Relaxed point defects in Sb16Se21S3 (P-1)

Each is one defect in a periodic cell, named by the atoms that it adds and removes. Nearby atoms may have rearranged, and its site needn't be the most stable one. Unless it was free, the lattice is the bulk crystal's, which may come from another functional.

Fe in place of one Sb atom (FeS6Sb31Se42, charge -2, atomic moments summing to 3 μB), loosely relaxed in r2SCAN+rVV10:
80
Lattice="14.0461 -0.0598 -0.0015 -5.0119 13.1232 -0.0068 4.5357 6.5214 11.9805" pbc="T T T"
Sb 10.235 1.267 0.269
Sb 0.769 7.95 0.288
Sb 3.129 11.113 0.33
S 2.972 1.555 0.41
Se 5.165 4.821 0.62
Se 9.754 11.433 0.648
Se 7.513 8.064 0.695
Fe 11.74 5.147 1.332
Se 0.937 10.284 1.529
Se 3.103 13.466 1.55
Se 10.031 3.476 1.64
Sb 14.124 1.181 1.691
Sb 2.256 4.368 1.675
Se -1.369 7.403 1.697
Sb 4.764 7.545 1.723
Sb 7.096 10.819 1.701
Se 13.672 3.821 2.251
Se 6.654 13.521 2.44
Se 2.096 6.943 2.466
Se 4.448 10.225 2.477
Se 5.719 2.022 3.438
Se -1.512 11.915 3.426
Se 8.003 5.317 3.462
S 10.314 8.536 3.601
Sb 10.656 5.908 4.079
Sb 8.381 2.676 4.233
Sb 1.054 12.49 4.219
Sb 12.824 9.077 4.294
Se 4.477 5.3 4.45
Se 9.041 11.838 4.432
Se -2.86 15.238 4.386
Se 6.772 8.573 4.451
Se 11.05 3.245 5.294
Se 1.564 9.736 5.331
Se 3.865 13.017 5.339
S 13.154 6.58 5.382
Sb 9.061 9.379 5.635
Sb 11.247 12.749 5.568
Sb -0.579 16.026 5.582
Sb 6.746 6.192 5.656
Sb 14.166 3.501 6.319
Sb 6.829 13.381 6.336
Sb 2.302 6.822 6.359
Sb 4.511 10.163 6.365
S 0.351 13.04 6.503
Se 2.436 16.333 6.64
Se 9.656 6.576 6.735
Se 11.982 9.87 6.671
Se 4.541 7.687 7.51
Se 6.82 10.979 7.519
Se 9.119 14.269 7.52
Se 16.367 4.346 7.57
Sb 12.321 7.12 7.653
Sb 0.742 10.405 7.702
Sb 2.92 13.626 7.681
Sb 5.151 17.006 7.668
S 3.252 11.002 8.381
Se 7.778 17.576 8.412
Se 15.047 7.69 8.47
Se 5.532 14.277 8.469
Se 6.918 5.983 9.437
Se 9.265 9.332 9.404
Se 11.622 12.559 9.451
Se -0.203 15.782 9.464
Sb 6.63 8.675 10.193
Sb 8.792 11.96 10.247
Sb 11.293 15.155 10.237
Sb -0.74 18.597 10.296
Se 10.513 6.02 10.458
Se 12.741 9.247 10.456
Se 3.267 15.905 10.463
Se 15.323 12.357 10.989
Se 3.914 8.147 11.203
Se 6.174 11.416 11.19
Se 8.471 14.68 11.334
S 10.84 17.845 11.424
Sb 10.397 8.442 11.614
Sb 3.198 18.396 11.608
Sb 12.755 11.642 11.686
Sb 15.089 14.994 11.705

Fe in place of one Sb atom (FeS6Sb31Se42, atomic moments summing to 4.4 μB), relaxed in r2SCAN+rVV10:
80
Lattice="14.0461 -0.0598 -0.0015 -5.0119 13.1232 -0.0068 4.5357 6.5214 11.9805" pbc="T T T"
Sb 10.338 1.271 0.347
Sb -1.451 4.637 0.334
Sb 3.086 11.147 0.326
Sb 0.841 7.859 0.395
S 2.797 1.693 0.538
Se 5.211 4.85 0.6
Se 9.762 11.373 0.629
Se 7.468 8.109 0.652
Se 10.364 3.661 1.526
Se 0.872 10.307 1.527
Se 3.091 13.538 1.547
Se -1.445 7.016 1.576
Sb 14.289 1.014 1.7
Sb 2.473 4.271 1.689
Sb 7.04 10.845 1.717
Sb 4.719 7.598 1.752
Se 13.905 3.66 2.479
Se 2.112 6.96 2.538
Se 4.405 10.261 2.48
Se 6.66 13.509 2.485
Se 5.764 2.022 3.434
Se 8.036 5.323 3.443
Se -1.491 11.582 3.606
S 10.567 8.654 3.754
Sb 8.359 2.695 4.171
Sb 1.054 12.338 4.22
Sb 10.77 6.105 4.32
Se 6.8 8.59 4.398
Se 9.019 11.867 4.439
Se -2.772 15.162 4.352
Se 4.442 5.316 4.456
Fe 12.628 9.267 4.854
Se 1.181 9.696 5.242
Se 11.135 3.234 5.334
Se 3.882 12.999 5.292
S 13.108 6.907 5.377
Sb 6.754 6.188 5.577
Sb 9.038 9.455 5.64
Sb 11.223 12.728 5.612
Sb -0.523 16.013 5.561
Sb 14.173 3.531 6.311
Sb 4.538 10.107 6.292
Sb 6.777 13.419 6.291
Sb 2.385 6.768 6.36
S 0.382 13.023 6.508
Se 2.513 16.333 6.583
Se 9.704 6.551 6.655
Se 11.823 9.962 6.955
Se 4.553 7.692 7.528
Se 6.744 10.961 7.474
Se 9.12 14.297 7.465
Se 16.41 4.352 7.571
Sb 2.873 13.603 7.605
Sb 0.674 10.452 7.699
Sb 5.233 16.897 7.707
Sb 12.41 7.166 7.766
S 3.189 10.973 8.262
Se 7.852 17.61 8.42
Se 15.045 7.706 8.455
Se 5.555 14.251 8.473
Se 6.946 6.074 9.47
Se 9.185 9.31 9.485
Se 11.489 12.63 9.468
Se -0.291 15.892 9.459
Sb 6.559 8.742 10.243
Sb 8.881 11.985 10.213
Sb 11.137 15.298 10.271
Sb -0.693 18.555 10.256
Se 10.523 6.029 10.417
Se 15.044 12.549 10.405
Se 3.252 15.918 10.445
Se 12.735 9.271 10.513
Se 3.861 8.168 11.317
Se 6.134 11.478 11.315
Se 8.4 14.716 11.349
S 10.811 17.893 11.422
Sb 10.482 8.425 11.648
Sb 12.769 11.727 11.622
Sb 15.047 14.964 11.62
Sb 3.245 18.314 11.603

Fe in place of one Sb atom (FeS6Sb31Se42, charge +2, atomic moments summing to 3 μB), loosely relaxed in r2SCAN+rVV10:
80
Lattice="14.0461 -0.0598 -0.0015 -5.0119 13.1232 -0.0068 4.5357 6.5214 11.9805" pbc="T T T"
Sb 10.299 1.304 0.337
Sb -1.482 4.66 0.337
Sb 3.055 11.181 0.311
Sb 0.805 7.89 0.392
S 2.793 1.687 0.567
Se 5.2 4.863 0.609
Se 9.794 11.351 0.647
Se 7.496 8.112 0.656
Se 10.342 3.67 1.547
Se 0.872 10.319 1.547
Se -1.448 7.016 1.597
Se 3.073 13.557 1.558
Sb 14.259 1.028 1.687
Sb 2.493 4.279 1.66
Sb 4.718 7.582 1.704
Sb 7.006 10.861 1.693
Se 4.409 10.268 2.449
Se 13.905 3.655 2.462
Se 2.133 6.96 2.507
Se 6.633 13.513 2.474
Se 5.764 2.028 3.429
Se 8.038 5.31 3.439
Se -1.498 11.512 3.725
S 10.632 8.676 3.796
Sb 8.34 2.696 4.155
Sb 10.753 6.115 4.327
Sb 1.022 12.338 4.252
Se -2.762 15.103 4.326
Se 6.842 8.588 4.377
Se 9.02 11.858 4.406
Se 4.448 5.299 4.455
Fe 12.655 9.248 4.88
Se 1.133 9.689 5.209
Se 11.153 3.215 5.328
Se 3.903 12.975 5.308
S 13.109 6.912 5.353
Sb 6.797 6.2 5.599
Sb -0.528 15.983 5.57
Sb 9.018 9.498 5.663
Sb 11.095 12.792 5.724
Sb 14.151 3.547 6.314
Sb 2.511 6.698 6.261
Sb 4.536 10.092 6.313
Sb 6.682 13.449 6.272
S 0.41 13.039 6.546
Se 2.525 16.318 6.59
Se 9.688 6.536 6.662
Se 11.836 9.922 7
Se 9.143 14.29 7.425
Se 16.433 4.346 7.549
Se 4.595 7.664 7.53
Se 6.741 10.951 7.454
Sb 2.84 13.607 7.602
Sb 0.676 10.383 7.717
Sb 5.229 16.903 7.696
Sb 12.468 7.19 7.759
S 3.173 10.939 8.259
Se 15.078 7.679 8.407
Se 7.868 17.607 8.416
Se 5.577 14.258 8.496
Se 6.952 6.08 9.497
Se 9.187 9.32 9.472
Se 11.471 12.634 9.471
Se -0.285 15.906 9.466
Sb 8.872 11.996 10.219
Sb 6.561 8.738 10.274
Sb 11.129 15.313 10.289
Sb -0.69 18.557 10.295
Se 10.537 6.028 10.409
Se 15.043 12.557 10.393
Se 12.757 9.271 10.501
Se 3.257 15.938 10.452
Se 3.854 8.187 11.292
Se 6.101 11.473 11.295
Se 8.396 14.735 11.306
S 10.81 17.903 11.384
Sb 10.502 8.419 11.626
Sb 12.787 11.731 11.609
Sb 15.038 14.991 11.628
Sb 3.254 18.326 11.628

Mn in place of one Sb atom (MnS6Sb31Se42, charge +4, atomic moments summing to 2.3 μB), relaxed in r2SCAN+rVV10:
80
Lattice="14.0461 -0.0598 -0.0015 -5.0119 13.1232 -0.0068 4.5357 6.5214 11.9805" pbc="T T T"
Sb 10.29 1.314 0.294
Sb -1.464 4.663 0.313
Sb 3.02 11.185 0.275
Sb 0.792 7.909 0.354
S 2.803 1.681 0.576
Se 5.248 4.855 0.666
Se 7.536 8.077 0.705
Se 9.797 11.334 0.677
Se 10.38 3.664 1.548
Sb 14.282 1.039 1.639
Sb 2.481 4.265 1.623
Se -1.433 7.02 1.613
Se 0.869 10.312 1.554
Se 3.081 13.546 1.555
Sb 4.683 7.642 1.668
Sb 6.995 10.859 1.672
Se 4.395 10.289 2.447
Se 6.638 13.497 2.426
Se 13.918 3.655 2.463
Se 2.139 6.966 2.466
Se 8.01 5.348 3.45
Se 5.733 2.014 3.455
Se -1.534 11.534 3.715
S 10.596 8.716 3.852
Sb 8.331 2.722 4.189
Sb 0.999 12.376 4.304
Sb 10.693 6.15 4.376
Se 6.804 8.61 4.412
Se 8.973 11.884 4.434
Se -2.791 15.138 4.364
Se 4.443 5.3 4.475
Mn 12.68 9.23 4.778
Se 1.104 9.689 5.21
Se 11.143 3.231 5.277
Se 3.88 12.995 5.255
S 13.083 6.961 5.357
Sb 6.776 6.199 5.625
Sb -0.531 15.988 5.609
Sb 8.923 9.541 5.732
Sb 11.074 12.801 5.725
Sb 6.707 13.449 6.231
Sb 14.237 3.511 6.251
Sb 2.507 6.682 6.293
Sb 4.549 10.065 6.263
S 0.354 13.048 6.582
Se 2.494 16.337 6.607
Se 9.659 6.592 6.713
Se 11.858 9.928 6.882
Se 9.109 14.305 7.446
Se 4.586 7.683 7.541
Se 6.719 10.966 7.465
Se 16.431 4.325 7.583
Sb 2.847 13.579 7.574
Sb 0.695 10.398 7.724
Sb 5.254 16.896 7.655
Sb 12.47 7.152 7.793
S 3.169 10.932 8.236
Se 15.072 7.68 8.417
Se 7.878 17.618 8.361
Se 5.561 14.269 8.454
Se 6.98 6.08 9.504
Se 9.217 9.306 9.496
Se 11.523 12.587 9.476
Se -0.276 15.875 9.492
Sb 6.58 8.737 10.276
Sb 8.944 11.949 10.262
Sb 11.179 15.268 10.334
Sb -0.657 18.528 10.308
Se 10.536 6.021 10.412
Se 15.059 12.543 10.402
Se 3.263 15.916 10.43
Se 12.74 9.279 10.474
Se 3.851 8.179 11.249
Se 6.134 11.492 11.252
Se 8.373 14.736 11.262
S 10.831 17.877 11.35
Sb 3.267 18.286 11.642
Sb 10.544 8.394 11.685
Sb 12.813 11.7 11.666
Sb 15.081 14.947 11.663

Mn in place of one Sb atom (MnS6Sb31Se42, charge +2, atomic moments summing to 2.3 μB), relaxed in r2SCAN+rVV10:
80
Lattice="14.0461 -0.0598 -0.0015 -5.0119 13.1232 -0.0068 4.5357 6.5214 11.9805" pbc="T T T"
Sb 10.313 1.3 0.32
Sb -1.454 4.654 0.328
Sb 3.067 11.173 0.303
Sb 0.827 7.885 0.388
S 2.802 1.687 0.549
Se 5.208 4.873 0.616
Se 9.801 11.349 0.648
Se 7.51 8.105 0.674
Se 10.372 3.67 1.535
Se 0.883 10.318 1.543
Se -1.433 7.021 1.602
Se 3.088 13.552 1.551
Sb 14.276 1.038 1.668
Sb 2.493 4.26 1.651
Sb 4.728 7.611 1.713
Sb 7.015 10.866 1.7
Se 13.912 3.655 2.476
Se 2.148 6.953 2.498
Se 4.412 10.285 2.461
Se 6.646 13.514 2.458
Se 5.743 2.003 3.434
Se 8.029 5.328 3.437
Se -1.524 11.52 3.711
S 10.6 8.69 3.849
Sb 8.335 2.7 4.171
Sb 10.729 6.12 4.349
Sb 1.024 12.35 4.257
Se -2.78 15.129 4.349
Se 6.818 8.588 4.398
Se 8.997 11.863 4.448
Se 4.436 5.306 4.474
Mn 12.685 9.211 4.765
Se 1.103 9.685 5.234
Se 11.132 3.217 5.315
Se 3.885 12.988 5.272
S 13.082 6.947 5.384
Sb 6.77 6.168 5.597
Sb -0.518 15.992 5.574
Sb 8.928 9.518 5.734
Sb 11.106 12.801 5.715
Sb 14.189 3.539 6.288
Sb 2.438 6.723 6.34
Sb 4.532 10.071 6.273
Sb 6.707 13.451 6.253
S 0.375 13.028 6.543
Se 2.5 16.321 6.589
Se 9.689 6.544 6.689
Se 11.882 9.92 6.878
Se 9.113 14.31 7.444
Se 4.568 7.681 7.538
Se 6.721 10.947 7.455
Se 16.415 4.337 7.579
Sb 2.855 13.567 7.588
Sb 0.673 10.431 7.736
Sb 5.232 16.9 7.691
Sb 12.408 7.169 7.81
S 3.182 10.937 8.246
Se 15.048 7.696 8.435
Se 7.862 17.615 8.394
Se 5.555 14.246 8.471
Se 11.505 12.616 9.448
Se 6.975 6.082 9.481
Se 9.204 9.317 9.475
Se -0.273 15.891 9.462
Sb 8.898 11.99 10.215
Sb 6.572 8.745 10.253
Sb 11.164 15.298 10.302
Sb -0.653 18.543 10.282
Se 10.537 6.032 10.419
Se 15.056 12.548 10.404
Se 3.266 15.923 10.441
Se 12.736 9.285 10.484
Se 3.859 8.173 11.275
Se 6.144 11.485 11.284
Se 8.407 14.731 11.312
S 10.839 17.887 11.38
Sb 12.781 11.736 11.629
Sb 15.064 14.972 11.631
Sb 3.254 18.308 11.62
Sb 10.505 8.421 11.654

Mn in place of one Sb atom (MnS6Sb31Se42, atomic moments summing to 3.7 μB), relaxed in r2SCAN+rVV10:
80
Lattice="14.0461 -0.0598 -0.0015 -5.0119 13.1232 -0.0068 4.5357 6.5214 11.9805" pbc="T T T"
Sb -1.44 4.624 0.34
Sb 3.096 11.136 0.324
Sb 10.344 1.264 0.353
Sb 0.841 7.855 0.396
S 2.789 1.681 0.547
Se 5.205 4.849 0.605
Se 9.751 11.381 0.641
Se 7.47 8.111 0.665
Se 10.374 3.661 1.53
Se 0.874 10.304 1.523
Se -1.444 7.012 1.572
Se 3.096 13.521 1.552
Sb 14.284 1.02 1.714
Sb 2.472 4.255 1.694
Sb 7.036 10.839 1.727
Sb 4.728 7.599 1.76
Se 13.906 3.668 2.502
Se 2.125 6.948 2.523
Se 4.398 10.259 2.491
Se 6.656 13.502 2.499
Se 5.763 2.02 3.424
Se 8.038 5.327 3.429
Se -1.497 11.576 3.609
S 10.573 8.66 3.729
Sb 8.353 2.703 4.169
Sb 1.068 12.361 4.221
Sb 10.762 6.096 4.302
Se -2.758 15.129 4.35
Se 6.829 8.595 4.402
Se 4.434 5.318 4.457
Se 9.032 11.862 4.466
Mn 12.716 9.212 4.694
Se 1.165 9.705 5.212
Se 11.143 3.233 5.322
Se 3.881 12.993 5.275
S 13.098 6.916 5.367
Sb 6.751 6.191 5.567
Sb 11.23 12.719 5.65
Sb -0.523 16.011 5.554
Sb 9.079 9.446 5.665
Sb 14.15 3.541 6.333
Sb 4.535 10.118 6.306
Sb 6.785 13.416 6.304
Sb 2.385 6.774 6.37
S 0.374 13.043 6.501
Se 9.701 6.549 6.637
Se 2.514 16.327 6.578
Se 11.835 9.96 6.968
Se 4.558 7.692 7.533
Se 6.74 10.961 7.491
Se 9.123 14.291 7.469
Se 16.409 4.359 7.57
Sb 2.88 13.58 7.599
Sb 0.592 10.474 7.678
Sb 5.258 16.905 7.704
Sb 12.359 7.279 7.754
S 3.168 10.965 8.249
Se 15.021 7.737 8.434
Se 7.847 17.635 8.411
Se 5.552 14.252 8.482
Se 6.937 6.072 9.483
Se 9.187 9.294 9.478
Se 11.493 12.633 9.467
Se -0.293 15.898 9.458
Sb 6.562 8.742 10.25
Sb 8.885 11.975 10.213
Sb 11.138 15.293 10.283
Sb -0.698 18.554 10.265
Se 10.516 6.026 10.419
Se 15.043 12.546 10.412
Se 3.25 15.913 10.446
Se 12.732 9.27 10.529
Se 3.858 8.168 11.326
Se 6.145 11.473 11.319
Se 8.404 14.701 11.352
S 10.805 17.895 11.434
Sb 12.762 11.735 11.636
Sb 15.045 14.968 11.617
Sb 3.247 18.308 11.604
Sb 10.474 8.424 11.658

Mn in place of one Sb atom (MnS6Sb31Se42, charge -2, atomic moments summing to 4.1 μB), loosely relaxed in r2SCAN+rVV10:
80
Lattice="14.0461 -0.0598 -0.0015 -5.0119 13.1232 -0.0068 4.5357 6.5214 11.9805" pbc="T T T"
Sb 10.328 1.286 0.322
Sb -1.438 4.638 0.307
Sb 0.873 7.85 0.328
Sb 3.105 11.141 0.297
S 2.804 1.689 0.545
Se 5.223 4.851 0.594
Se 9.75 11.393 0.644
Se 7.483 8.12 0.652
Se 10.375 3.663 1.523
Se -1.42 7.021 1.549
Se 0.893 10.295 1.499
Se 3.102 13.536 1.539
Sb 14.286 1.018 1.725
Sb 2.464 4.279 1.719
Sb 7.044 10.859 1.737
Sb 4.725 7.613 1.777
Se 13.905 3.677 2.494
Se 2.121 6.968 2.525
Se 4.4 10.267 2.49
Se 6.658 13.516 2.492
Se 5.747 2.03 3.441
Se 8.009 5.319 3.439
Se -1.466 11.719 3.497
S 10.441 8.567 3.645
Sb 8.322 2.708 4.177
Sb 1.061 12.348 4.2
Sb 10.767 6.094 4.285
Se 6.769 8.575 4.424
Se 9.058 11.84 4.441
Se -2.779 15.185 4.382
Se 4.423 5.314 4.484
Mn 12.71 9.201 4.617
Se 1.309 9.717 5.249
Se 3.911 12.994 5.307
Se 11.145 3.185 5.356
S 13.121 6.771 5.387
Sb 6.74 6.176 5.608
Sb 9.075 9.403 5.62
Sb 11.288 12.696 5.591
Sb -0.537 16.014 5.596
Sb 14.134 3.521 6.324
Sb 4.534 10.14 6.308
Sb 6.807 13.398 6.283
Sb 2.365 6.788 6.356
S 0.358 13.036 6.477
Se 9.682 6.531 6.62
Se 2.486 16.338 6.586
Se 11.855 9.94 6.917
Se 4.53 7.7 7.54
Se 6.769 10.958 7.495
Se 9.121 14.275 7.476
Se 16.387 4.365 7.577
Sb 2.905 13.545 7.632
Sb 12.37 7.218 7.721
Sb 0.595 10.467 7.651
Sb 5.261 16.877 7.729
S 3.201 10.986 8.3
Se 15.005 7.729 8.441
Se 7.836 17.589 8.45
Se 5.553 14.226 8.49
Se 6.941 6.081 9.496
Se 9.186 9.312 9.486
Se 11.493 12.64 9.468
Se -0.293 15.908 9.487
Sb 6.567 8.742 10.247
Sb 8.895 11.986 10.199
Sb 11.147 15.305 10.265
Sb -0.692 18.57 10.26
Se 10.502 6.043 10.436
Se 15.029 12.572 10.439
Se 12.719 9.291 10.539
Se 3.241 15.93 10.461
Se 3.861 8.186 11.335
Se 6.124 11.491 11.339
Se 8.38 14.733 11.372
S 10.801 17.9 11.441
Sb 3.263 18.312 11.649
Sb 10.471 8.441 11.688
Sb 12.745 11.745 11.677
Sb 15.055 14.96 11.677

Mn in place of one Sb atom (MnS6Sb31Se42, charge -1, atomic moments summing to 4.5 μB), relaxed in r2SCAN+rVV10:
80
Lattice="14.0461 -0.0598 -0.0015 -5.0119 13.1232 -0.0068 4.5357 6.5214 11.9805" pbc="T T T"
Sb 10.345 1.268 0.349
Sb -1.441 4.623 0.339
Sb 3.103 11.137 0.324
Sb 0.861 7.845 0.38
S 2.789 1.685 0.548
Se 5.209 4.851 0.603
Se 9.742 11.391 0.645
Se 7.462 8.119 0.663
Se 10.375 3.657 1.534
Se 0.88 10.295 1.515
Se 3.102 13.529 1.55
Se -1.433 7.017 1.566
Sb 14.288 1.012 1.72
Sb 2.473 4.256 1.704
Sb 7.042 10.846 1.733
Sb 4.729 7.599 1.765
Se 13.906 3.671 2.498
Se 2.119 6.956 2.527
Se 4.396 10.259 2.491
Se 6.657 13.507 2.5
Se 5.759 2.033 3.429
Se 8.022 5.321 3.432
Se -1.462 11.723 3.494
S 10.446 8.578 3.632
Sb 8.336 2.709 4.191
Sb 1.071 12.349 4.2
Sb 10.778 6.097 4.293
Se 6.761 8.593 4.412
Se 9.056 11.849 4.433
Se -2.786 15.201 4.368
Se 4.417 5.332 4.461
Mn 12.712 9.205 4.61
Se 1.307 9.726 5.248
Se 3.903 13.003 5.304
Se 11.141 3.208 5.352
S 13.124 6.777 5.388
Sb 6.735 6.194 5.561
Sb 9.088 9.405 5.59
Sb 11.292 12.705 5.562
Sb -0.535 16.028 5.55
Sb 4.522 10.143 6.339
Sb 6.809 13.402 6.335
Sb 14.135 3.538 6.366
Sb 2.35 6.805 6.389
S 0.377 13.034 6.481
Se 9.698 6.533 6.627
Se 2.503 16.336 6.594
Se 11.853 9.948 6.908
Se 4.538 7.698 7.548
Se 6.772 10.958 7.51
Se 9.134 14.276 7.489
Se 16.4 4.375 7.591
Sb 2.894 13.568 7.618
Sb 12.364 7.241 7.714
Sb 0.598 10.471 7.651
Sb 5.261 16.889 7.721
S 3.194 10.994 8.305
Se 15.009 7.734 8.457
Se 5.552 14.239 8.507
Se 7.834 17.606 8.46
Se 6.932 6.072 9.493
Se 9.184 9.298 9.484
Se 11.494 12.635 9.47
Se -0.295 15.904 9.477
Sb 6.559 8.741 10.247
Sb 8.882 11.977 10.209
Sb 11.136 15.298 10.274
Sb -0.705 18.562 10.264
Se 10.504 6.032 10.427
Se 15.034 12.56 10.425
Se 12.729 9.278 10.531
Se 3.236 15.918 10.451
Se 3.863 8.175 11.332
Se 6.142 11.473 11.324
Se 8.399 14.71 11.358
S 10.801 17.894 11.438
Sb 12.751 11.738 11.642
Sb 15.046 14.962 11.64
Sb 3.248 18.309 11.62
Sb 10.473 8.431 11.661

Mn in place of one Sb atom (MnS6Sb31Se42, charge +1, atomic moments summing to 3 μB), relaxed in r2SCAN+rVV10:
80
Lattice="14.0461 -0.0598 -0.0015 -5.0119 13.1232 -0.0068 4.5357 6.5214 11.9805" pbc="T T T"
Sb 3.084 11.15 0.335
Sb 10.342 1.272 0.352
Sb -1.441 4.642 0.356
Sb 0.836 7.867 0.408
S 2.801 1.69 0.545
Se 5.202 4.858 0.609
Se 9.781 11.368 0.631
Se 7.484 8.101 0.655
Se 10.366 3.662 1.533
Se 0.876 10.312 1.545
Se -1.442 7.026 1.596
Se 3.094 13.542 1.556
Sb 14.288 1.029 1.698
Sb 2.479 4.271 1.686
Sb 4.726 7.594 1.748
Sb 7.031 10.844 1.718
Se 13.912 3.66 2.506
Se 2.136 6.953 2.534
Se 4.412 10.266 2.491
Se 6.658 13.502 2.491
Se 5.759 2.002 3.443
Se 8.04 5.324 3.444
Se -1.506 11.518 3.715
S 10.619 8.687 3.851
Sb 8.35 2.697 4.167
Sb 10.755 6.111 4.348
Sb 1.047 12.342 4.254
Se 6.844 8.585 4.404
Se -2.757 15.122 4.358
Se 4.451 5.305 4.486
Se 9.014 11.86 4.465
Mn 12.713 9.2 4.759
Se 1.125 9.687 5.248
Se 11.137 3.227 5.334
Se 3.887 12.992 5.289
S 13.099 6.935 5.393
Sb 6.784 6.168 5.603
Sb -0.503 15.993 5.581
Sb 8.958 9.505 5.739
Sb 11.131 12.793 5.72
Sb 14.179 3.554 6.3
Sb 2.436 6.734 6.34
Sb 4.535 10.086 6.282
Sb 6.719 13.453 6.27
S 0.392 13.025 6.542
Se 2.514 16.321 6.59
Se 9.704 6.542 6.685
Se 11.904 9.912 6.874
Se 9.116 14.316 7.448
Se 4.57 7.687 7.537
Se 6.727 10.953 7.463
Se 16.419 4.346 7.571
Sb 2.863 13.579 7.607
Sb 0.677 10.444 7.749
Sb 5.233 16.908 7.715
Sb 12.414 7.175 7.823
S 3.191 10.942 8.258
Se 15.056 7.7 8.443
Se 7.866 17.616 8.414
Se 5.562 14.251 8.487
Se 11.492 12.613 9.446
Se -0.28 15.896 9.445
Se 6.956 6.079 9.471
Se 9.201 9.311 9.468
Sb 8.89 11.985 10.216
Sb 6.567 8.743 10.252
Sb 11.153 15.298 10.281
Sb -0.68 18.552 10.265
Se 10.537 6.029 10.428
Se 15.057 12.537 10.42
Se 12.738 9.276 10.496
Se 3.262 15.919 10.455
Se 3.867 8.169 11.31
Se 6.141 11.479 11.316
Se 8.413 14.717 11.347
S 10.828 17.882 11.412
Sb 10.491 8.429 11.646
Sb 12.767 11.736 11.621
Sb 15.039 14.979 11.612
Sb 3.238 18.321 11.603
